Relaxed structures: P21/m ZrTe3(001) on P-3m1 HfTe2(0001)

6 cells of ZrTe3(001) on 10 of HfTe2(0001), with [1-10] along [1-100]; the film is strained by +1.3% and −4.7% in the plane and +0.8% along its normal. The learned potential PET-MAD placed the film on the substrate, for up to three pairs of terminations. DFT then relaxed up to 6 Å on each side of the interface, with the rest of the substrate held and the rest of the film rigid, and the same atoms of each slab alone.

The interface (20 Hf, 112 Te and 24 Zr atoms), relaxed in r2SCAN+rVV10:
156
Lattice="0 6.8659 0 -19.8203 0 0 0 0 44.8" pbc="T T F"
Te -17.841 1.141 6.926
Te -13.877 1.141 6.926
Te -9.913 1.141 6.926
Te -5.949 1.141 6.926
Te -1.985 1.141 6.926
Te -15.859 4.574 6.926
Te -11.895 4.574 6.926
Te -7.931 4.574 6.926
Te -3.967 4.574 6.926
Te -0.003 4.574 6.926
Hf -17.842 3.424 8.68
Hf -13.878 3.424 8.68
Hf -9.914 3.424 8.68
Hf -5.95 3.424 8.68
Hf -1.986 3.424 8.68
Hf -15.86 6.857 8.68
Hf -11.896 6.857 8.68
Hf -7.932 6.857 8.68
Hf -3.968 6.857 8.68
Hf -0.004 6.857 8.68
Te -15.86 2.288 10.428
Te -11.896 2.288 10.428
Te -7.932 2.288 10.428
Te -3.968 2.288 10.428
Te -0.004 2.288 10.428
Te -17.842 5.721 10.428
Te -13.878 5.721 10.428
Te -9.914 5.721 10.428
Te -5.95 5.721 10.428
Te -1.986 5.721 10.428
Te -11.89 4.59 13.648
Te -9.886 1.144 13.655
Te -5.902 1.144 13.737
Te -13.891 1.162 13.676
Te -15.886 4.606 13.724
Te -7.887 4.575 13.685
Te -17.862 1.173 13.775
Te -1.969 1.163 13.813
Te -3.931 4.581 13.787
Te -0.009 4.602 13.812
Hf -11.883 0.012 15.386
Hf -9.905 3.434 15.385
Hf -13.86 3.454 15.406
Hf -7.926 6.856 15.427
Hf -15.842 0.027 15.467
Hf -5.949 3.42 15.484
Hf -17.823 3.455 15.525
Hf -3.964 6.857 15.534
Hf -19.811 0.015 15.561
Hf -1.978 3.435 15.573
Te -11.877 2.293 17.133
Te -9.919 5.707 17.139
Te -15.794 2.311 17.213
Te -7.967 2.273 17.173
Te -13.829 5.731 17.161
Te -5.988 5.706 17.228
Te -19.787 2.305 17.308
Te -3.994 2.279 17.283
Te -17.785 5.748 17.272
Te -1.987 5.731 17.31
Te -13.412 4.059 20.823
Te -8.361 4.079 20.818
Te -3.491 4.073 20.837
Te -16.736 1.752 20.89
Te -11.684 1.778 20.918
Te -6.791 1.776 20.868
Te -1.775 1.777 20.861
Te -18.29 4.06 20.855
Te -14.984 6.36 20.872
Te -10.092 6.359 20.907
Te -5.046 6.381 20.905
Te -0.183 6.355 20.866
Zr -15.85 4.058 22.54
Zr -5.925 4.072 22.54
Zr -19.159 1.776 22.559
Zr -9.229 1.787 22.557
Zr -12.545 6.345 22.559
Zr -2.62 6.353 22.557
Te -14.195 1.779 23.755
Te -4.277 1.785 23.756
Te -10.888 4.069 23.756
Te -0.98 4.067 23.755
Te -17.5 6.352 23.756
Te -7.584 6.358 23.755
Te -10.887 0.632 24.778
Te -0.979 0.632 24.78
Te -17.496 2.92 24.774
Te -7.577 2.928 24.77
Te -14.199 5.202 24.77
Te -4.28 5.209 24.774
Zr -15.84 0.636 25.975
Zr -5.93 0.636 25.975
Zr -12.537 2.925 25.975
Zr -2.627 2.925 25.975
Zr -19.143 5.213 25.975
Zr -9.233 5.213 25.975
Te -13.378 0.625 27.613
Te -3.468 0.625 27.613
Te -10.075 2.914 27.613
Te -0.164 2.914 27.613
Te -16.681 5.203 27.613
Te -6.771 5.203 27.613
Te -18.273 0.598 27.715
Te -8.363 0.598 27.715
Te -14.97 2.887 27.715
Te -5.06 2.887 27.715
Te -11.666 5.176 27.715
Te -1.756 5.176 27.715
Te -10.895 0.586 31.003
Te -0.985 0.586 31.003
Te -17.502 2.874 31.003
Te -7.591 2.874 31.003
Te -14.198 5.163 31.003
Te -4.288 5.163 31.003
Te -15.761 0.576 31.107
Te -5.85 0.576 31.107
Te -12.457 2.865 31.107
Te -2.547 2.865 31.107
Te -19.064 5.154 31.107
Te -9.154 5.154 31.107
Zr -13.307 0.56 32.745
Zr -3.397 0.56 32.745
Zr -10.004 2.849 32.745
Zr -0.093 2.849 32.745
Zr -16.61 5.137 32.745
Zr -6.7 5.137 32.745
Te -18.265 0.562 33.957
Te -8.355 0.562 33.957
Te -14.962 2.85 33.957
Te -5.052 2.85 33.957
Te -11.659 5.139 33.957
Te -1.749 5.139 33.957
Te -11.65 1.695 34.949
Te -1.74 1.695 34.949
Te -18.257 3.983 34.949
Te -8.347 3.983 34.949
Te -14.953 6.272 34.949
Te -5.043 6.272 34.949
Zr -16.608 1.702 36.172
Zr -6.698 1.702 36.172
Zr -13.305 3.99 36.172
Zr -3.395 3.99 36.172
Zr -10.002 6.279 36.172
Zr -0.091 6.279 36.172
Te -14.146 1.674 37.781
Te -4.235 1.674 37.781
Te -10.842 3.963 37.781
Te -0.932 3.963 37.781
Te -17.449 6.252 37.781
Te -7.539 6.252 37.781
Te -19.031 1.673 37.894
Te -9.12 1.673 37.894
Te -15.727 3.962 37.894
Te -5.817 3.962 37.894
Te -12.424 6.251 37.894
Te -2.514 6.251 37.894

The strained slab of P21/m ZrTe3(001) alone (72 Te and 24 Zr atoms), relaxed in r2SCAN+rVV10:
96
Lattice="0 6.8659 0 -19.8203 0 0 0 0 30.24" pbc="T T F"
Te -16.727 1.794 6.562
Te -6.816 1.793 6.564
Te -13.423 4.083 6.564
Te -3.513 4.082 6.563
Te -10.12 6.371 6.565
Te -0.21 6.371 6.562
Te -11.694 1.803 6.675
Te -1.784 1.803 6.676
Te -18.301 4.091 6.677
Te -8.391 4.091 6.674
Te -14.998 6.38 6.676
Te -5.087 6.38 6.675
Zr -19.148 1.775 8.309
Zr -9.238 1.775 8.309
Zr -15.845 4.064 8.309
Zr -5.934 4.063 8.309
Zr -12.541 6.352 8.309
Zr -2.631 6.352 8.309
Te -14.193 1.78 9.515
Te -4.283 1.779 9.515
Te -10.889 4.068 9.515
Te -0.979 4.068 9.515
Te -17.496 6.357 9.515
Te -7.586 6.357 9.515
Te -10.886 0.628 10.528
Te -0.976 0.628 10.528
Te -17.493 2.917 10.528
Te -7.583 2.917 10.528
Te -14.19 5.206 10.529
Te -4.279 5.206 10.528
Zr -15.84 0.633 11.729
Zr -5.93 0.633 11.729
Zr -12.537 2.922 11.729
Zr -2.626 2.922 11.729
Zr -19.143 5.211 11.729
Zr -9.233 5.211 11.729
Te -13.378 0.623 13.367
Te -3.468 0.623 13.367
Te -10.074 2.912 13.367
Te -0.164 2.912 13.367
Te -16.681 5.2 13.367
Te -6.771 5.2 13.367
Te -18.273 0.596 13.47
Te -8.363 0.596 13.47
Te -14.97 2.885 13.47
Te -5.059 2.885 13.47
Te -11.666 5.173 13.47
Te -1.756 5.173 13.47
Te -10.895 0.583 16.757
Te -0.985 0.583 16.757
Te -17.502 2.872 16.757
Te -7.591 2.872 16.757
Te -14.198 5.161 16.757
Te -4.288 5.161 16.757
Te -15.76 0.574 16.862
Te -5.85 0.574 16.862
Te -12.457 2.862 16.862
Te -2.547 2.862 16.862
Te -19.064 5.151 16.862
Te -9.154 5.151 16.862
Zr -13.307 0.558 18.5
Zr -3.397 0.558 18.5
Zr -10.003 2.846 18.5
Zr -0.093 2.846 18.5
Zr -16.61 5.135 18.5
Zr -6.7 5.135 18.5
Te -18.265 0.559 19.711
Te -8.355 0.559 19.711
Te -14.962 2.848 19.711
Te -5.052 2.848 19.711
Te -11.659 5.137 19.711
Te -1.748 5.137 19.711
Te -11.65 1.692 20.704
Te -1.74 1.692 20.704
Te -18.257 3.981 20.704
Te -8.347 3.981 20.704
Te -14.953 6.269 20.704
Te -5.043 6.269 20.704
Zr -16.608 1.699 21.927
Zr -6.698 1.699 21.927
Zr -13.305 3.988 21.927
Zr -3.395 3.988 21.927
Zr -10.002 6.276 21.927
Zr -0.091 6.276 21.927
Te -14.145 1.672 23.536
Te -4.235 1.672 23.536
Te -10.842 3.961 23.536
Te -0.932 3.961 23.536
Te -17.449 6.249 23.536
Te -7.539 6.249 23.536
Te -19.03 1.671 23.648
Te -9.12 1.671 23.648
Te -15.727 3.96 23.648
Te -5.817 3.96 23.648
Te -12.424 6.248 23.648
Te -2.514 6.248 23.648
